Relaxed structures from a DFT study of HCl adsorbed on bare monoclinic WO3(001)

They can include metastable forms and reference structures, such as a clean host or a free molecule. Learned potentials proposed many of the starting structures, and made any amorphous part.

A slab (ClHO96W32), relaxed in r2SCAN+rVV10 with the first 64 atoms held:
130
Lattice="10.4162 0 0 -0.0416 10.4161 0 0 0 33" pbc="T T F"
O 4.424 1.112 5
O 9.318 1.441 5.007
O 9.612 6.32 5
O 4.089 6.649 5.007
W 4.149 1.048 6.661
W 9.277 1.123 6.662
O 8.126 4.812 6.746
O 2.88 4.854 6.699
W 4.048 6.331 6.662
W 9.336 6.256 6.661
O 2.897 10.02 6.746
O 8.067 10.062 6.699
O 2.665 2.281 6.782
O 5.561 5.127 6.781
O 7.852 7.489 6.782
O 0.332 10.335 6.781
O 7.856 2.3 7.171
O 0.109 2.528 7.24
O 5.28 2.561 7.194
O 0.368 5.108 7.168
O 2.628 7.508 7.171
O 5.297 7.737 7.24
O 0.051 7.769 7.194
O 5.555 10.316 7.168
W 1.564 3.659 7.407
W 6.673 3.763 7.408
W 6.751 8.867 7.407
W 1.444 8.971 7.408
O 9.296 0.739 8.964
O 3.805 1.02 8.976
O 4.067 5.947 8.964
O 8.992 6.228 8.976
O 1.916 3.687 9.095
O 6.723 4.072 9.104
O 7.103 8.895 9.095
O 1.494 9.28 9.104
W 4.215 0.994 10.665
W 9.344 1.102 10.664
O 0.459 2.131 10.727
O 5.624 2.179 10.667
O 8.207 2.538 10.728
O 0.05 4.708 10.725
W 9.402 6.202 10.665
W 4.115 6.31 10.664
O 5.646 7.339 10.727
O 0.395 7.387 10.667
O 2.978 7.746 10.728
O 5.237 9.916 10.725
O 3.039 2.491 11.233
O 5.211 4.751 11.222
O 2.626 5.152 11.223
O 8.226 7.699 11.233
O -0.018 9.959 11.222
O 7.813 10.36 11.223
W 1.601 3.622 11.293
W 6.707 3.693 11.293
O 7.883 5.107 11.284
W 6.788 8.83 11.293
W 1.478 8.902 11.293
O 2.654 10.315 11.284
O 4.554 1.029 12.857
O 9.432 1.367 12.868
O 9.741 6.237 12.857
O 4.203 6.575 12.868
O 6.737 3.249 12.976
O 1.203 3.586 12.987
O 1.508 8.461 12.978
O 6.392 8.79 12.988
W 9.463 0.917 14.549
W 4.155 0.983 14.55
O 3.068 4.716 14.55
W 4.238 6.124 14.548
O 8.252 9.924 14.549
O 2.722 2.127 14.612
O 8.325 4.668 14.61
O 5.747 5.084 14.614
W 9.346 6.187 14.559
O 7.92 7.338 14.638
O 3.094 9.876 14.602
O 0.514 10.291 14.622
O 7.967 2.083 15.111
O 5.292 2.492 15.125
O 0.496 5.124 15.11
O 2.742 7.293 15.116
O 0.075 7.699 15.134
O 5.676 10.336 15.097
O 0.132 2.441 15.183
W 6.82 3.51 15.175
W 1.543 3.612 15.176
O 5.321 7.649 15.18
W 1.596 8.719 15.175
W 6.726 8.827 15.176
O 9.44 0.539 16.724
O 3.844 0.905 16.744
O 4.231 5.74 16.726
O 9.06 6.099 16.767
O 1.97 3.589 16.862
O 6.877 3.883 16.872
O 7.112 8.841 16.869
O 1.672 9.109 16.876
W 9.5 0.849 18.42
W 4.208 0.967 18.43
W 4.281 6.048 18.423
W 9.413 6.174 18.464
O 0.452 7.307 18.488
O 0.487 2.031 18.645
O 5.659 2.078 18.565
O 8.328 2.324 18.649
O 0.169 4.681 18.628
O 3.097 7.534 18.632
O 5.658 7.255 18.657
O 5.326 9.917 18.718
O 5.371 4.676 19.047
O 8.271 7.576 18.962
O 0.143 9.88 19.021
O 3.104 2.33 19.057
O 2.813 5.023 19.098
O 8.047 4.974 19.128
W 1.686 8.71 19.105
O 7.997 10.242 19.109
W 6.915 3.502 19.161
W 1.607 3.568 19.164
W 6.803 8.779 19.177
O 2.824 10.179 19.169
O 6.861 3.165 20.814
O 1.328 3.499 20.825
O 1.548 8.295 20.764
O 6.571 8.672 20.844
H 0.434 7.188 21.197
Cl 9.881 6.272 21.263

A slab (ClHO96W32), relaxed in r2SCAN+rVV10 with the first 64 atoms held:
130
Lattice="10.4162 0 0 -0.0416 10.4161 0 0 0 33" pbc="T T F"
O 4.424 1.112 5
O 9.318 1.441 5.007
O 9.612 6.32 5
O 4.089 6.649 5.007
W 4.149 1.048 6.661
W 9.277 1.123 6.662
O 8.126 4.812 6.746
O 2.88 4.854 6.699
W 4.048 6.331 6.662
W 9.336 6.256 6.661
O 2.897 10.02 6.746
O 8.067 10.062 6.699
O 2.665 2.281 6.782
O 5.561 5.127 6.781
O 7.852 7.489 6.782
O 0.332 10.335 6.781
O 7.856 2.3 7.171
O 0.109 2.528 7.24
O 5.28 2.561 7.194
O 0.368 5.108 7.168
O 2.628 7.508 7.171
O 5.297 7.737 7.24
O 0.051 7.769 7.194
O 5.555 10.316 7.168
W 1.564 3.659 7.407
W 6.673 3.763 7.408
W 6.751 8.867 7.407
W 1.444 8.971 7.408
O 9.296 0.739 8.964
O 3.805 1.02 8.976
O 4.067 5.947 8.964
O 8.992 6.228 8.976
O 1.916 3.687 9.095
O 6.723 4.072 9.104
O 7.103 8.895 9.095
O 1.494 9.28 9.104
W 4.215 0.994 10.665
W 9.344 1.102 10.664
O 0.459 2.131 10.727
O 5.624 2.179 10.667
O 8.207 2.538 10.728
O 0.05 4.708 10.725
W 9.402 6.202 10.665
W 4.115 6.31 10.664
O 5.646 7.339 10.727
O 0.395 7.387 10.667
O 2.978 7.746 10.728
O 5.237 9.916 10.725
O 3.039 2.491 11.233
O 5.211 4.751 11.222
O 2.626 5.152 11.223
O 8.226 7.699 11.233
O -0.018 9.959 11.222
O 7.813 10.36 11.223
W 1.601 3.622 11.293
W 6.707 3.693 11.293
O 7.883 5.107 11.284
W 6.788 8.83 11.293
W 1.478 8.902 11.293
O 2.654 10.315 11.284
O 4.554 1.029 12.857
O 9.432 1.367 12.868
O 9.741 6.237 12.857
O 4.203 6.575 12.868
O 6.73 3.256 12.977
O 1.199 3.59 12.987
O 1.505 8.463 12.977
O 6.39 8.797 12.989
W 9.455 0.923 14.55
W 4.147 0.989 14.549
W 9.335 6.192 14.549
O 8.252 9.922 14.545
O 2.719 2.135 14.604
O 3.059 4.723 14.553
O 8.316 4.669 14.602
O 5.733 5.088 14.649
W 4.223 6.134 14.558
O 7.908 7.338 14.615
O 3.088 9.883 14.61
O 0.508 10.295 14.624
O 7.961 2.079 15.095
O 5.291 2.492 15.128
O 0.483 5.125 15.114
O 2.737 7.304 15.11
O 0.062 7.698 15.125
O 5.674 10.335 15.112
O 0.127 2.442 15.184
W 6.815 3.513 15.178
W 1.534 3.619 15.175
O 5.323 7.656 15.189
W 1.579 8.727 15.178
W 6.725 8.832 15.172
O 9.425 0.544 16.736
O 3.83 0.929 16.734
O 9.023 6.115 16.735
O 4.18 5.782 16.758
O 1.953 3.595 16.862
O 6.91 3.856 16.879
O 7.156 8.831 16.865
O 1.631 9.105 16.875
W 4.191 0.947 18.421
W 9.512 0.859 18.432
W 9.384 6.143 18.422
W 4.282 6.084 18.462
O 5.698 7.268 18.53
O 0.486 2.041 18.614
O 5.656 2.055 18.607
O 0.411 7.282 18.598
O 3.073 7.553 18.619
O 5.336 9.899 18.623
O 8.322 2.304 18.713
O 0.144 4.692 18.654
O 3.1 2.337 19.048
O 5.381 4.658 18.97
O 8.28 7.544 19.03
O 2.793 5.016 19.081
W 6.813 8.776 19.106
O 0.131 9.895 19.065
O 2.827 10.187 19.149
O 7.989 10.218 19.125
W 6.889 3.491 19.177
W 1.626 3.571 19.165
O 8.056 4.972 19.155
W 1.668 8.697 19.162
O 6.805 3.204 20.837
O 1.332 3.491 20.825
O 1.632 8.367 20.815
O 6.434 8.612 20.771
H 5.336 7.481 21.204
Cl 4.422 6.511 21.271

A slab (ClHO96W32), relaxed in r2SCAN+rVV10 with the first 64 atoms held:
130
Lattice="10.4162 0 0 -0.0416 10.4161 0 0 0 33" pbc="T T F"
O 4.424 1.112 5
O 9.318 1.441 5.007
O 9.612 6.32 5
O 4.089 6.649 5.007
W 4.149 1.048 6.661
W 9.277 1.123 6.662
O 8.126 4.812 6.746
O 2.88 4.854 6.699
W 4.048 6.331 6.662
W 9.336 6.256 6.661
O 2.897 10.02 6.746
O 8.067 10.062 6.699
O 2.665 2.281 6.782
O 5.561 5.127 6.781
O 7.852 7.489 6.782
O 0.332 10.335 6.781
O 7.856 2.3 7.171
O 0.109 2.528 7.24
O 5.28 2.561 7.194
O 0.368 5.108 7.168
O 2.628 7.508 7.171
O 5.297 7.737 7.24
O 0.051 7.769 7.194
O 5.555 10.316 7.168
W 1.564 3.659 7.407
W 6.673 3.763 7.408
W 6.751 8.867 7.407
W 1.444 8.971 7.408
O 9.296 0.739 8.964
O 3.805 1.02 8.976
O 4.067 5.947 8.964
O 8.992 6.228 8.976
O 1.916 3.687 9.095
O 6.723 4.072 9.104
O 7.103 8.895 9.095
O 1.494 9.28 9.104
W 4.215 0.994 10.665
W 9.344 1.102 10.664
O 0.459 2.131 10.727
O 5.624 2.179 10.667
O 8.207 2.538 10.728
O 0.05 4.708 10.725
W 9.402 6.202 10.665
W 4.115 6.31 10.664
O 5.646 7.339 10.727
O 0.395 7.387 10.667
O 2.978 7.746 10.728
O 5.237 9.916 10.725
O 3.039 2.491 11.233
O 5.211 4.751 11.222
O 2.626 5.152 11.223
O 8.226 7.699 11.233
O -0.018 9.959 11.222
O 7.813 10.36 11.223
W 1.601 3.622 11.293
W 6.707 3.693 11.293
O 7.883 5.107 11.284
W 6.788 8.83 11.293
W 1.478 8.902 11.293
O 2.654 10.315 11.284
O 4.554 1.029 12.857
O 9.432 1.367 12.868
O 9.741 6.237 12.857
O 4.203 6.575 12.868
O 6.74 3.256 12.977
O 1.21 3.586 12.989
O 1.512 8.464 12.977
O 6.394 8.795 12.989
W 9.464 0.923 14.551
W 4.164 0.988 14.557
O 2.731 2.133 14.638
O 3.071 4.719 14.562
O 8.326 4.672 14.615
O 5.746 5.09 14.627
W 4.237 6.132 14.551
W 9.346 6.196 14.551
O 7.909 7.335 14.623
O 3.098 9.884 14.627
O 8.261 9.924 14.559
O 0.518 10.298 14.625
O 7.971 2.086 15.113
O 5.302 2.497 15.121
O 0.493 5.131 15.1
O 2.739 7.294 15.11
O 0.064 7.703 15.113
O 5.688 10.337 15.104
O 0.134 2.448 15.179
W 6.826 3.517 15.182
W 1.542 3.623 15.181
O 5.318 7.657 15.182
W 1.591 8.722 15.177
W 6.732 8.826 15.18
O 9.455 0.557 16.737
O 4.226 5.762 16.739
O 3.901 0.922 16.761
O 9.053 6.125 16.753
O 1.927 3.629 16.877
O 6.889 3.885 16.881
O 7.141 8.809 16.871
O 1.632 9.071 16.879
W 9.513 0.857 18.435
W 4.284 6.065 18.436
W 9.376 6.165 18.447
W 4.213 0.957 18.462
O 5.683 2.084 18.594
O 0.431 7.277 18.627
O 0.491 2.05 18.657
O 8.34 2.336 18.694
O 0.142 4.707 18.742
O 5.683 7.251 18.662
O 3.106 7.54 18.682
O 5.34 9.897 18.666
O 3.106 2.378 18.987
O 5.367 4.683 19.06
O 2.807 5.041 19.104
O 8.044 4.996 19.144
O 8.297 7.563 19.061
O 0.128 9.891 19.061
O 2.787 10.199 19.067
O 7.99 10.246 19.093
W 6.902 3.489 19.178
W 1.622 3.579 19.176
W 1.671 8.699 19.169
W 6.804 8.787 19.178
O 6.857 3.195 20.839
O 1.654 8.428 20.835
O 6.526 8.736 20.843
O 1.43 3.444 20.854
Cl 4.487 0.951 21.42
H 3.545 1.82 21.548
